Relaxed structures: C2/m HgCdO2(100) on Pm-3m Ca3PN(100)

4 cells of HgCdO2(100) on 4 of Ca3PN(100), with [02-1] along [001]; the film is strained by +2.7% and −4.1% in the plane and +0.1% along its normal. The learned potential PET-MAD placed the film on the substrate, for up to three pairs of terminations. DFT then relaxed up to 6 Å on each side of the interface, with the rest of the substrate held and the rest of the film rigid, and the same atoms of each slab alone.

The interface (60 Ca, 32 Cd, 32 Hg, 20 N, 64 O and 20 P atoms), relaxed in r2SCAN+rVV10:
228
Lattice="0 9.3948 0 -9.3948 0 0 0 0 60.48" pbc="T T F"
Ca -1.992 2.349 7.276
Ca -1.992 7.046 7.276
P -0.387 4.691 7.64
P -0.387 9.389 7.64
Ca -7.16 4.694 8.919
Ca -7.16 9.392 8.919
Ca -9.29 2.343 9.396
Ca -9.29 7.04 9.396
N -2.506 2.345 9.531
N -2.506 7.042 9.531
N -6.971 2.348 9.566
N -6.971 7.045 9.566
Ca -2.227 4.695 9.797
Ca -2.227 9.392 9.797
Ca -4.748 2.348 10.128
Ca -4.748 7.046 10.128
Ca -7.264 2.348 11.874
Ca -7.264 7.045 11.874
Ca -2.212 2.346 11.972
Ca -2.212 7.043 11.972
P -4.595 0.002 12.05
P -0.056 0.003 12.078
P -4.595 4.7 12.05
P -0.056 4.7 12.078
Ca -7.046 0 14.276
Ca -2.349 0 14.276
N -7.046 2.349 14.276
Ca -4.697 2.349 14.276
N -2.349 2.349 14.276
Ca 0 2.349 14.276
Ca -7.046 4.697 14.276
Ca -2.349 4.697 14.276
N -7.046 7.046 14.276
Ca -4.697 7.046 14.276
N -2.349 7.046 14.276
Ca 0 7.046 14.276
P -4.697 0 16.625
P 0 0 16.625
Ca -7.046 2.349 16.625
Ca -2.349 2.349 16.625
P -4.697 4.697 16.625
P 0 4.697 16.625
Ca -7.046 7.046 16.625
Ca -2.349 7.046 16.625
Ca -7.046 0 18.974
Ca -2.349 0 18.974
N -7.046 2.349 18.974
Ca -4.697 2.349 18.974
N -2.349 2.349 18.974
Ca 0 2.349 18.974
Ca -7.046 4.697 18.974
Ca -2.349 4.697 18.974
N -7.046 7.046 18.974
Ca -4.697 7.046 18.974
N -2.349 7.046 18.974
Ca 0 7.046 18.974
P -4.697 0 21.322
P 0 0 21.322
Ca -7.046 2.349 21.322
Ca -2.349 2.349 21.322
P -4.697 4.697 21.322
P 0 4.697 21.322
Ca -7.046 7.046 21.322
Ca -2.349 7.046 21.322
Ca -7.046 0 23.671
Ca -2.349 0 23.671
N -7.046 2.349 23.671
Ca -4.697 2.349 23.671
N -2.349 2.349 23.671
Ca 0 2.349 23.671
Ca -7.046 4.697 23.671
Ca -2.349 4.697 23.671
N -7.046 7.046 23.671
Ca -4.697 7.046 23.671
N -2.349 7.046 23.671
Ca 0 7.046 23.671
P -9.294 0.015 25.713
P -9.373 4.663 25.699
P -4.764 0.013 25.927
P -4.83 4.677 25.897
Ca -7.172 2.42 26.022
Ca -7.271 6.932 26.039
Ca -2.13 2.071 26.063
Ca -2.09 7.348 26.122
Ca -7.182 9.339 28.045
Ca -4.612 2.452 28.186
Ca -2.176 4.726 28.217
Ca -4.723 6.937 28.197
N -2.297 2.216 28.284
Ca -7.465 4.703 28.316
N -2.346 7.179 28.332
N -7.147 2.303 28.449
N -7.175 7.018 28.451
Ca -0.127 2.502 28.884
Ca -2.723 0.01 29.175
O -0.156 4.664 29.206
Ca -0.174 6.904 29.289
P -4.551 4.741 30.08
P -5.447 9.197 30.243
O -4.529 1.212 30.323
Ca -6.431 2.458 30.631
Ca -6.752 6.605 31.009
O -8.742 7.535 31.345
O -2.383 9.097 31.442
Hg -2.431 5.101 31.462
O -7.426 4.304 31.605
Hg -3.904 7.769 32.08
Cd -3.049 1.641 32.305
Hg -8.945 3.162 32.34
Cd -0.412 9.06 32.38
Cd -5.272 4.451 32.611
Cd -0.188 6.006 32.645
Hg -6.859 0.018 32.731
O -0.797 1.719 32.969
O -5.46 6.675 32.995
O -3.341 3.582 33.059
O -1.03 8.288 34.423
O -3.445 1.124 34.521
O -8.277 6.019 34.491
O -5.896 3.71 34.632
Hg -2.437 6.983 35.073
Cd -1.29 1.116 35.225
Hg -7.202 2.322 35.21
Cd -3.626 3.422 35.227
Cd -5.994 5.909 35.2
Hg -4.8 9.258 35.209
Hg -0.125 4.655 35.318
Cd -8.329 8.179 35.27
O -3.766 5.706 35.825
O -8.505 0.962 35.871
O -1.412 3.292 35.937
O -6.191 8.029 35.914
O -1.727 0.783 37.427
O -4.075 3.131 37.427
O -6.424 5.48 37.427
O -8.773 7.829 37.427
Cd -8.859 0.57 38.126
Hg -5.334 1.745 38.127
Cd -1.813 2.919 38.126
Hg -7.683 4.094 38.127
Cd -4.162 5.268 38.126
Hg -0.637 6.442 38.127
Cd -6.51 7.616 38.126
Hg -2.986 8.791 38.127
O -6.596 0.358 38.824
O -8.944 2.707 38.824
O -1.898 5.056 38.824
O -4.247 7.404 38.824
O -0.006 0.154 40.344
O -2.355 2.503 40.344
O -4.704 4.852 40.344
O -7.052 7.201 40.344
Hg -3.614 1.117 41.045
Cd -0.092 2.291 41.043
Hg -5.963 3.466 41.045
Cd -2.441 4.639 41.043
Hg -8.311 5.814 41.045
Cd -4.79 6.988 41.043
Hg -1.265 8.163 41.045
Cd -7.139 9.337 41.043
O -7.224 2.079 41.742
O -0.178 4.428 41.742
O -2.526 6.776 41.742
O -4.875 9.125 41.742
O -0.634 1.875 43.262
O -2.983 4.224 43.262
O -5.332 6.572 43.262
O -7.681 8.921 43.262
Hg -1.893 0.488 43.963
Cd -7.767 1.663 43.961
Hg -4.242 2.837 43.963
Cd -0.721 4.011 43.961
Hg -6.591 5.186 43.963
Cd -3.069 6.36 43.961
Hg -8.939 7.535 43.963
Cd -5.418 8.709 43.961
O -5.503 1.45 44.659
O -7.852 3.799 44.659
O -0.806 6.148 44.659
O -3.155 8.497 44.659
O -8.309 1.247 46.18
O -1.263 3.596 46.18
O -3.611 5.944 46.18
O -5.96 8.293 46.18
Cd -6.046 1.034 46.879
Hg -2.522 2.209 46.88
Cd -8.395 3.383 46.879
Hg -4.87 4.558 46.88
Cd -1.349 5.732 46.879
Hg -7.219 6.906 46.88
Cd -3.698 8.08 46.879
Hg -0.173 9.255 46.88
O -3.783 0.822 47.577
O -6.131 3.171 47.577
O -8.48 5.52 47.577
O -1.434 7.868 47.577
O -6.347 0.692 49.163
O -8.695 3.041 49.163
O -1.649 5.39 49.163
O -3.998 7.739 49.163
Hg -0.624 1.71 49.737
Hg -2.972 4.058 49.737
Hg -5.321 6.407 49.737
Hg -7.67 8.756 49.737
Cd -4.159 0.527 49.821
Cd -6.508 2.876 49.821
Cd -8.857 5.224 49.821
Cd -1.811 7.573 49.821
O -1.947 0.384 50.319
O -4.296 2.733 50.319
O -6.645 5.082 50.319
O -8.993 7.43 50.319
O -4.375 0.306 52.179
O -6.723 2.655 52.179
O -9.072 5.004 52.179
O -2.026 7.352 52.179
Cd -2.132 0.201 52.579
Cd -4.481 2.549 52.579
Cd -6.83 4.898 52.579
Cd -9.178 7.247 52.579
Hg -8.079 1.307 52.694
Hg -1.033 3.655 52.694
Hg -3.381 6.004 52.694
Hg -5.73 8.353 52.694
O -2.375 2.308 53.172
O -4.724 4.657 53.172
O -7.073 7.005 53.172
O -0.027 9.354 53.172

The strained slab of C2/m HgCdO2(100) alone (32 Cd, 32 Hg and 64 O atoms), relaxed in r2SCAN+rVV10:
128
Lattice="0 9.3948 0 -9.3948 0 0 0 0 34.56" pbc="T T F"
O -5.364 1.741 6.596
O -7.713 4.09 6.596
O -0.667 6.438 6.596
O -3.016 8.787 6.596
Hg -6.708 0.398 7.098
Hg -9.057 2.746 7.098
Hg -2.01 5.095 7.098
Hg -4.359 7.444 7.098
Cd -3.26 1.497 7.207
Cd -5.609 3.846 7.207
Cd -7.957 6.194 7.207
Cd -0.911 8.543 7.207
O -1.02 1.389 7.61
O -3.368 3.737 7.61
O -5.717 6.086 7.61
O -8.066 8.435 7.61
O -3.45 1.307 9.463
O -5.799 3.656 9.463
O -8.148 6.005 9.463
O -1.102 8.353 9.463
Cd -1.244 1.161 9.972
Cd -3.593 3.509 9.972
Cd -5.941 5.858 9.972
Cd -8.29 8.207 9.972
Hg -7.124 2.328 10.052
Hg -0.078 4.676 10.052
Hg -2.427 7.025 10.052
Hg -4.775 9.374 10.052
O -8.455 0.994 10.625
O -1.409 3.342 10.625
O -3.758 5.691 10.625
O -6.107 8.04 10.625
O -1.627 0.855 12.209
O -3.976 3.204 12.209
O -6.324 5.552 12.209
O -8.673 7.901 12.209
Cd -8.759 0.642 12.908
Hg -5.235 1.817 12.909
Cd -1.713 2.991 12.908
Hg -7.583 4.166 12.909
Cd -4.062 5.34 12.908
Hg -0.537 6.515 12.909
Cd -6.411 7.689 12.908
Hg -2.886 8.863 12.909
O -6.496 0.43 13.606
O -8.845 2.779 13.606
O -1.798 5.128 13.606
O -4.147 7.477 13.606
O -9.301 0.227 15.126
O -2.255 2.575 15.126
O -4.604 4.924 15.126
O -6.953 7.273 15.126
Cd -7.039 0.014 15.825
Hg -3.514 1.189 15.827
Cd -9.388 2.363 15.825
Hg -5.863 3.538 15.827
Cd -2.341 4.712 15.825
Hg -8.212 5.886 15.827
Cd -4.69 7.06 15.825
Hg -1.165 8.235 15.827
O -7.124 2.151 16.524
O -0.078 4.5 16.524
O -2.427 6.848 16.524
O -4.775 9.197 16.524
O -0.535 1.947 18.044
O -2.883 4.296 18.044
O -5.232 6.645 18.044
O -7.581 8.993 18.044
Hg -1.794 0.561 18.745
Cd -7.667 1.735 18.743
Hg -4.142 2.909 18.745
Cd -0.621 4.083 18.743
Hg -6.491 5.258 18.745
Cd -2.97 6.432 18.743
Hg -8.84 7.607 18.745
Cd -5.318 8.781 18.743
O -5.404 1.523 19.441
O -7.752 3.871 19.441
O -0.706 6.22 19.441
O -3.055 8.569 19.441
O -8.209 1.319 20.962
O -1.163 3.668 20.962
O -3.512 6.016 20.962
O -5.86 8.365 20.962
Cd -5.947 1.107 21.661
Hg -2.422 2.281 21.662
Cd -8.295 3.455 21.661
Hg -4.771 4.63 21.662
Cd -1.249 5.804 21.661
Hg -7.119 6.979 21.662
Cd -3.598 8.153 21.661
Hg -0.073 9.327 21.662
O -3.683 0.895 22.359
O -6.032 3.243 22.359
O -8.381 5.592 22.359
O -1.335 7.941 22.359
O -6.247 0.765 23.945
O -8.596 3.113 23.945
O -1.55 5.462 23.945
O -3.898 7.811 23.945
Hg -0.524 1.782 24.519
Hg -2.873 4.13 24.519
Hg -5.221 6.479 24.519
Hg -7.57 8.828 24.519
Cd -4.06 0.599 24.603
Cd -6.408 2.948 24.603
Cd -8.757 5.296 24.603
Cd -1.711 7.645 24.603
O -1.848 0.456 25.101
O -4.196 2.805 25.101
O -6.545 5.154 25.101
O -8.894 7.503 25.101
O -4.275 0.379 26.961
O -6.624 2.727 26.961
O -8.972 5.076 26.961
O -1.926 7.425 26.961
Cd -2.033 0.273 27.361
Cd -4.381 2.622 27.361
Cd -6.73 4.97 27.361
Cd -9.079 7.319 27.361
Hg -7.979 1.379 27.476
Hg -0.933 3.728 27.476
Hg -3.282 6.076 27.476
Hg -5.63 8.425 27.476
O -9.322 0.031 27.954
O -2.276 2.38 27.954
O -4.625 4.729 27.954
O -6.973 7.077 27.954

The interface (60 Ca, 32 Cd, 32 Hg, 20 N, 64 O and 20 P atoms), relaxed in r2SCAN+rVV10:
228
Lattice="0 9.3948 0 -9.3948 0 0 0 0 60.48" pbc="T T F"
Ca -3.041 -0.001 7.071
Ca -3.041 4.697 7.071
N -2.438 2.343 7.165
N -2.438 7.041 7.165
Ca -0.342 2.348 7.534
Ca -0.342 7.045 7.534
P -9.216 0.001 9.341
P -9.216 4.698 9.341
Ca -6.713 2.347 9.356
Ca -3.012 2.346 9.361
Ca -6.713 7.044 9.356
Ca -3.012 7.044 9.361
P -4.734 4.694 9.644
P -4.734 9.392 9.644
Ca -0.01 2.345 11.449
Ca -0.01 7.043 11.449
N -7.024 2.346 11.619
Ca -7.08 4.695 11.645
Ca -2.278 4.695 11.626
N -7.024 7.044 11.619
Ca -7.08 9.393 11.645
Ca -2.278 9.392 11.626
N -2.355 2.347 11.665
N -2.355 7.044 11.665
Ca -4.696 2.343 11.93
Ca -4.696 7.04 11.93
P -4.697 0 14.001
P 0 0 14.001
Ca -7.046 2.349 14.001
Ca -2.349 2.349 14.001
P -4.697 4.697 14.001
P 0 4.697 14.001
Ca -7.046 7.046 14.001
Ca -2.349 7.046 14.001
Ca -7.046 0 16.349
Ca -2.349 0 16.349
N -7.046 2.349 16.349
Ca -4.697 2.349 16.349
N -2.349 2.349 16.349
Ca 0 2.349 16.349
Ca -7.046 4.697 16.349
Ca -2.349 4.697 16.349
N -7.046 7.046 16.349
Ca -4.697 7.046 16.349
N -2.349 7.046 16.349
Ca 0 7.046 16.349
P -4.697 0 18.698
P 0 0 18.698
Ca -7.046 2.349 18.698
Ca -2.349 2.349 18.698
P -4.697 4.697 18.698
P 0 4.697 18.698
Ca -7.046 7.046 18.698
Ca -2.349 7.046 18.698
Ca -7.046 0 21.047
Ca -2.349 0 21.047
N -7.046 2.349 21.047
Ca -4.697 2.349 21.047
N -2.349 2.349 21.047
Ca 0 2.349 21.047
Ca -7.046 4.697 21.047
Ca -2.349 4.697 21.047
N -7.046 7.046 21.047
Ca -4.697 7.046 21.047
N -2.349 7.046 21.047
Ca 0 7.046 21.047
P -4.697 0 23.395
P 0 0 23.395
Ca -7.046 2.349 23.395
Ca -2.349 2.349 23.395
P -4.697 4.697 23.395
P 0 4.697 23.395
Ca -7.046 7.046 23.395
Ca -2.349 7.046 23.395
Ca -7.255 9.383 25.511
Ca -0.008 2.567 25.57
Ca -0.025 6.853 25.641
N -7.042 2.312 25.718
N -2.324 2.366 25.803
N -7.026 7.072 25.757
N -2.333 7.065 25.781
Ca -2.216 9.386 25.763
Ca -4.688 2.277 25.908
Ca -6.87 4.699 25.866
Ca -2.514 4.745 25.888
Ca -4.656 7.163 26.052
P -9.387 9.374 27.588
P -0.006 4.679 27.722
P -4.696 4.658 27.912
Ca -7.433 2.059 28.029
P -4.537 0.136 28.088
Ca -2.039 2.367 28.107
Ca -7.399 7.226 28.092
Ca -1.804 7.183 28.524
Ca -5.18 2.549 30.16
Ca -7.861 4.434 30.206
N -7.492 2.078 30.273
N -7.467 6.997 30.325
Hg -3.414 9.386 30.337
Ca -8.799 0.054 30.378
Ca -5.204 6.295 30.368
O -1.615 7.996 30.78
O -5.852 4.44 31.201
O -0.712 1.432 31.723
O -4.013 1.812 31.891
O -4.357 7.754 31.856
Hg -8.595 6.71 31.962
Cd -7.824 2.089 32.372
Hg -1.853 2.938 32.383
Hg -6.091 8.564 32.481
Cd -2.652 6.598 32.578
Cd -1.038 8.993 32.846
Cd -4.94 3.598 32.912
O -7.931 9.26 32.962
O -2.902 4.494 33.135
O -0.614 6.768 33.407
O -7.858 2.399 34.521
O -5.527 4.629 34.776
O -3.156 7.082 34.781
O -0.912 0.048 34.962
Hg -9.21 3.693 35.278
Hg -6.865 6.009 35.34
Cd -8.072 0.154 35.355
Cd -3.323 4.906 35.44
Hg -4.524 8.401 35.354
Hg -2.263 1.393 35.504
Cd -5.812 2.509 35.53
Cd -0.954 7.141 35.543
O -5.887 0.329 35.974
O -3.624 2.717 36.024
O -1.133 4.912 36.112
O -8.121 7.37 36.056
O -8.389 0.583 37.647
O -6.04 2.932 37.647
O -3.692 5.28 37.647
O -1.343 7.629 37.647
Cd -6.253 0.669 38.347
Hg -0.381 1.842 38.348
Cd -3.904 3.018 38.347
Hg -7.427 4.19 38.348
Cd -1.555 5.366 38.347
Hg -5.078 6.539 38.348
Cd -8.601 7.715 38.347
Hg -2.729 8.888 38.348
O -4.116 0.754 39.045
O -1.767 3.103 39.045
O -8.813 5.452 39.045
O -6.465 7.8 39.045
O -6.668 1.211 40.565
O -4.32 3.56 40.565
O -1.971 5.908 40.565
O -9.017 8.257 40.565
Hg -1.009 0.121 41.266
Cd -4.532 1.297 41.264
Hg -8.055 2.47 41.266
Cd -2.184 3.646 41.264
Hg -5.706 4.819 41.266
Cd -9.23 5.995 41.264
Hg -3.358 7.167 41.266
Cd -6.881 8.343 41.264
O -2.396 1.383 41.962
O -0.047 3.731 41.962
O -7.093 6.08 41.962
O -4.744 8.429 41.962
O -4.948 1.839 43.483
O -2.599 4.188 43.483
O -0.251 6.537 43.483
O -7.297 8.885 43.483
Hg -8.683 0.75 44.184
Cd -2.812 1.925 44.182
Hg -6.335 3.098 44.184
Cd -0.463 4.274 44.182
Hg -3.986 5.447 44.184
Cd -7.509 6.623 44.182
Hg -1.637 7.796 44.184
Cd -5.16 8.972 44.182
O -0.675 2.011 44.88
O -7.721 4.359 44.88
O -5.372 6.708 44.88
O -3.024 9.057 44.88
O -5.576 0.119 46.4
O -3.228 2.467 46.4
O -0.879 4.816 46.4
O -7.925 7.165 46.4
Cd -3.44 0.205 47.1
Hg -6.963 1.378 47.101
Cd -1.091 2.554 47.1
Hg -4.614 3.726 47.101
Cd -8.137 4.902 47.1
Hg -2.265 6.075 47.101
Cd -5.789 7.251 47.1
Hg -9.312 8.424 47.101
O -1.303 0.29 47.798
O -8.35 2.639 47.798
O -6.001 4.988 47.798
O -3.652 7.336 47.798
O -3.782 0.505 49.384
O -1.433 2.854 49.384
O -8.479 5.203 49.384
O -6.131 7.552 49.384
Cd -1.599 0.667 50.042
Hg -5.114 1.829 49.958
Cd -8.645 3.015 50.042
Hg -2.765 4.177 49.958
Cd -6.296 5.364 50.042
Hg -0.416 6.526 49.958
Cd -3.948 7.713 50.042
Hg -7.462 8.875 49.958
O -8.788 0.804 50.54
O -6.439 3.152 50.54
O -4.09 5.501 50.54
O -1.742 7.85 50.54
O -1.819 0.882 52.399
O -8.866 3.231 52.399
O -6.517 5.58 52.399
O -4.168 7.928 52.399
Cd -8.971 0.989 52.8
Cd -6.623 3.337 52.8
Cd -4.274 5.686 52.8
Cd -1.925 8.035 52.8
Hg -3.168 2.237 52.915
Hg -0.819 4.586 52.915
Hg -7.865 6.935 52.915
Hg -5.516 9.284 52.915
O -6.864 1.232 53.393
O -4.515 3.58 53.393
O -2.167 5.929 53.393
O -9.213 8.278 53.393
